Relaxed structures: Pm-3m ScRh3(111) on R-3m Sb(0001)

4 cells of ScRh3(111) on 7 of Sb(0001), with [1-10] along [41-50]; the film is strained by +4.1% and +4.1% in the plane and −2.6% along its normal. The learned potential PET-MAD placed the film on the substrate, for up to three pairs of terminations. DFT then relaxed up to 6 Å on each side of the interface, with the rest of the substrate held and the rest of the film rigid, and the same atoms of each slab alone.

The interface (72 Rh, 56 Sb and 24 Sc atoms), relaxed in r2SCAN+rVV10:
152
Lattice="-2.1648 11.2488 0 -8.6593 -7.4992 0 0 0 40.32" pbc="T T F"
Sb -8.659 -7.494 7.132
Sb -6.494 -3.744 7.132
Sb -8.659 0.005 7.132
Sb -4.329 0.005 7.132
Sb -6.494 3.755 7.132
Sb -2.164 3.755 7.132
Sb -4.329 7.504 7.132
Sb -8.656 -2.495 8.634
Sb -4.327 -2.495 8.634
Sb -6.492 1.255 8.634
Sb -2.162 1.255 8.634
Sb -8.656 5.004 8.634
Sb -4.327 5.004 8.634
Sb -2.162 8.754 8.634
Sb -8.654 -4.996 10.953
Sb -6.49 -1.246 10.953
Sb -2.16 -1.246 10.953
Sb -8.654 2.503 10.953
Sb -4.325 2.503 10.953
Sb -6.49 6.253 10.953
Sb -2.16 6.253 10.953
Sb -6.495 -3.75 12.443
Sb -8.659 0 12.443
Sb -4.33 0 12.443
Sb 0 0 12.443
Sb -6.495 3.75 12.443
Sb -2.165 3.75 12.443
Sb -4.33 7.499 12.443
Sb -8.659 -2.5 14.705
Sb -4.33 -2.5 14.705
Sb -6.495 1.25 14.705
Sb -2.165 1.25 14.705
Sb -8.659 5 14.705
Sb -4.33 5 14.705
Sb -2.165 8.749 14.705
Sb -8.691 2.538 16.238
Sb -6.498 6.247 16.213
Sb -2.183 6.165 16.223
Sb -8.68 -5.031 16.278
Sb -6.444 -1.228 16.257
Sb -2.158 -1.224 16.287
Sb -4.305 2.509 16.282
Sb -8.748 -0.003 18.02
Sb -2.004 3.668 18.285
Sb -2.202 11.184 18.335
Sb -4.345 0.239 18.395
Sb -4.262 6.7 19.881
Sb -2.055 8.576 19.873
Sb -6.793 0.43 20.033
Sb -9.276 -1.859 20.103
Sb -6.071 -2.835 20.171
Sb -1.966 1.272 20.223
Sb -7.348 3.463 20.19
Sb -7.441 -5.618 20.357
Sb -3.169 -1.734 20.379
Sb -4.158 3.644 20.373
Rh -7.336 -1.321 21.95
Rh -7.827 1.648 22.124
Rh -1.442 7.214 22.12
Rh -3.561 5.428 22.172
Rh -4.05 8.138 22.224
Rh -4.722 -2.211 22.348
Rh -2.467 -0.242 22.341
Rh -0.382 1.564 22.338
Rh -3.023 2.477 22.336
Rh -5.804 3.483 22.338
Rh -8.419 4.41 22.327
Rh -6.801 -4.046 22.363
Sc -10.571 2.604 22.435
Sc -6.274 6.291 22.379
Sc -5.117 0.635 22.486
Sc -0.924 4.268 22.559
Sc -8.459 -0.012 24.329
Rh -5.193 -3.762 24.53
Rh -7.887 -2.781 24.488
Sc -3.003 -1.887 24.499
Rh -5.762 -0.933 24.488
Rh -0.859 -0.005 24.55
Rh -6.284 1.882 24.488
Rh -8.951 2.803 24.478
Sc -4.085 3.806 24.493
Rh -6.812 4.742 24.519
Rh -1.958 5.684 24.466
Rh -4.644 6.588 24.468
Rh -2.461 8.466 24.459
Sc -7.399 -5.625 24.566
Rh -3.574 0.941 24.564
Rh -1.43 2.792 24.589
Rh -8.974 -1.506 26.641
Rh -6.871 0.323 26.639
Rh -9.486 1.227 26.637
Rh -8.436 -4.335 26.695
Sc -6.287 -2.478 26.687
Rh -4.125 -0.637 26.675
Sc -1.949 1.249 26.725
Rh -4.662 2.218 26.672
Sc -7.35 3.136 26.682
Rh -10.047 4.053 26.687
Rh -2.503 4.102 26.683
Rh -5.17 5.02 26.664
Rh -7.918 5.948 26.687
Sc -3.022 6.903 26.67
Rh -5.729 7.832 26.671
Rh -3.57 9.681 26.681
Rh -6.821 -4.054 28.87
Rh -4.656 -2.179 28.87
Rh -7.362 -1.242 28.87
Rh -2.491 -0.305 28.87
Sc -5.197 0.633 28.87
Rh -7.903 1.57 28.87
Rh -0.326 1.57 28.87
Rh -3.032 2.507 28.87
Rh -5.738 3.445 28.87
Rh -8.444 4.382 28.87
Sc -0.867 4.382 28.87
Rh -3.574 5.32 28.87
Sc -6.28 6.257 28.87
Rh -1.409 7.194 28.87
Rh -4.115 8.132 28.87
Sc -1.95 10.007 28.87
Sc -7.366 -5.614 31.03
Sc -3.036 -1.865 31.03
Sc -8.448 0.01 31.03
Sc -4.119 3.76 31.03
Rh -5.218 -3.718 31.063
Rh -7.869 -2.797 31.064
Rh -5.75 -0.959 31.064
Rh -0.889 0.032 31.063
Rh -3.539 0.953 31.064
Rh -6.301 1.907 31.063
Rh -8.951 2.827 31.064
Rh -1.421 2.791 31.064
Rh -6.833 4.665 31.064
Rh -1.971 5.656 31.063
Rh -4.622 6.577 31.064
Rh -2.503 8.415 31.064
Rh -8.441 -4.363 33.147
Rh -8.983 -1.56 33.145
Rh -4.111 -0.613 33.147
Rh -6.822 0.32 33.147
Rh -9.523 1.262 33.147
Rh -4.653 2.19 33.145
Rh -10.066 4.065 33.145
Rh -2.492 4.07 33.147
Rh -5.194 5.011 33.147
Rh -7.904 5.945 33.147
Rh -5.736 7.814 33.145
Rh -3.575 9.694 33.147
Sc -6.275 -2.489 33.212
Sc -1.945 1.26 33.212
Sc -7.357 3.135 33.212
Sc -3.028 6.885 33.212

The strained slab of Pm-3m ScRh3(111) alone (72 Rh and 24 Sc atoms), relaxed in r2SCAN+rVV10:
96
Lattice="-2.1648 11.2488 0 -8.6593 -7.4992 0 0 0 24" pbc="T T F"
Rh -6.824 -4.05 6.612
Rh -4.641 -2.165 6.612
Rh -7.373 -1.218 6.612
Rh -2.494 -0.301 6.612
Sc -5.196 0.644 6.588
Rh -7.906 1.574 6.612
Rh -0.311 1.584 6.612
Rh -3.044 2.532 6.612
Rh -5.723 3.459 6.612
Rh -8.456 4.406 6.612
Sc -0.867 4.394 6.588
Rh -3.576 5.324 6.612
Sc -6.279 6.268 6.588
Rh -1.394 7.209 6.612
Rh -4.126 8.156 6.612
Sc -1.949 10.018 6.588
Sc -7.36 -5.596 8.72
Rh -5.175 -3.746 8.713
Rh -7.931 -2.791 8.714
Sc -3.031 -1.847 8.72
Rh -5.727 -0.882 8.712
Sc -8.443 0.028 8.72
Rh -0.846 0.003 8.713
Rh -3.602 0.958 8.714
Rh -6.258 1.878 8.713
Rh -9.014 2.833 8.714
Rh -1.397 2.867 8.712
Sc -4.113 3.778 8.72
Rh -6.809 4.742 8.712
Rh -1.928 5.628 8.713
Rh -4.684 6.583 8.714
Rh -2.48 8.492 8.712
Rh -8.436 -4.351 10.888
Sc -6.278 -2.472 10.918
Rh -8.982 -1.528 10.888
Rh -4.107 -0.601 10.888
Rh -6.827 0.341 10.888
Rh -9.519 1.274 10.888
Sc -1.949 1.278 10.918
Rh -4.652 2.221 10.888
Sc -7.361 3.153 10.918
Rh -10.064 4.096 10.888
Rh -2.497 4.091 10.888
Rh -5.189 5.023 10.888
Rh -7.909 5.965 10.888
Sc -3.031 6.902 10.918
Rh -5.735 7.845 10.888
Rh -3.579 9.715 10.888
Rh -6.822 -4.04 13.093
Rh -4.657 -2.166 13.093
Rh -7.363 -1.228 13.093
Rh -2.492 -0.291 13.093
Sc -5.199 0.647 13.093
Rh -7.904 1.584 13.093
Rh -0.328 1.584 13.093
Rh -3.034 2.521 13.093
Rh -5.74 3.459 13.093
Rh -8.446 4.396 13.093
Sc -0.869 4.396 13.093
Rh -3.575 5.333 13.093
Sc -6.281 6.271 13.093
Rh -1.41 7.208 13.093
Rh -4.116 8.146 13.093
Sc -1.951 10.021 13.093
Sc -7.367 -5.6 15.252
Rh -5.22 -3.704 15.285
Rh -7.87 -2.783 15.287
Sc -3.038 -1.851 15.252
Rh -5.752 -0.945 15.286
Sc -8.45 0.024 15.252
Rh -0.89 0.046 15.285
Rh -3.541 0.966 15.287
Rh -6.302 1.921 15.285
Rh -8.953 2.841 15.287
Rh -1.422 2.804 15.286
Sc -4.12 3.774 15.252
Rh -6.834 4.679 15.286
Rh -1.972 5.67 15.285
Rh -4.623 6.591 15.287
Rh -2.504 8.429 15.286
Rh -8.442 -4.349 17.369
Sc -6.276 -2.475 17.435
Rh -8.985 -1.546 17.367
Rh -4.113 -0.599 17.369
Rh -6.823 0.334 17.369
Rh -9.525 1.276 17.369
Sc -1.947 1.274 17.435
Rh -4.655 2.204 17.367
Sc -7.359 3.149 17.435
Rh -10.067 4.079 17.367
Rh -2.494 4.084 17.369
Rh -5.195 5.025 17.369
Rh -7.906 5.958 17.369
Sc -3.029 6.899 17.435
Rh -5.737 7.828 17.367
Rh -3.576 9.708 17.369
